Relaxed crystal structures

Y3Sb (P42/n), relaxed in PBEsol:
{"group": "P4_2/n", "origin": 2, "cell": {"a": 12.262, "c": 6.101}, "sites": [["Y", "8g", 0.0354, 0.577, 0.2335], ["Y", "8g", 0.1075, 0.2181, 0.0326], ["Y", "8g", 0.14, 0.6667, 0.7139], ["Sb", "8g", 0.0493, 0.2061, 0.5388]]}

V3Si (P42/n), relaxed in PBEsol:
{"group": "P4_2/n", "origin": 2, "cell": {"a": 9.335, "c": 4.815}, "sites": [["V", "8g", 0.0355, 0.5545, 0.2388], ["V", "8g", 0.0988, 0.2355, 0.0289], ["V", "8g", 0.157, 0.6698, 0.7229], ["Si", "8g", 0.0445, 0.2251, 0.5322]]}
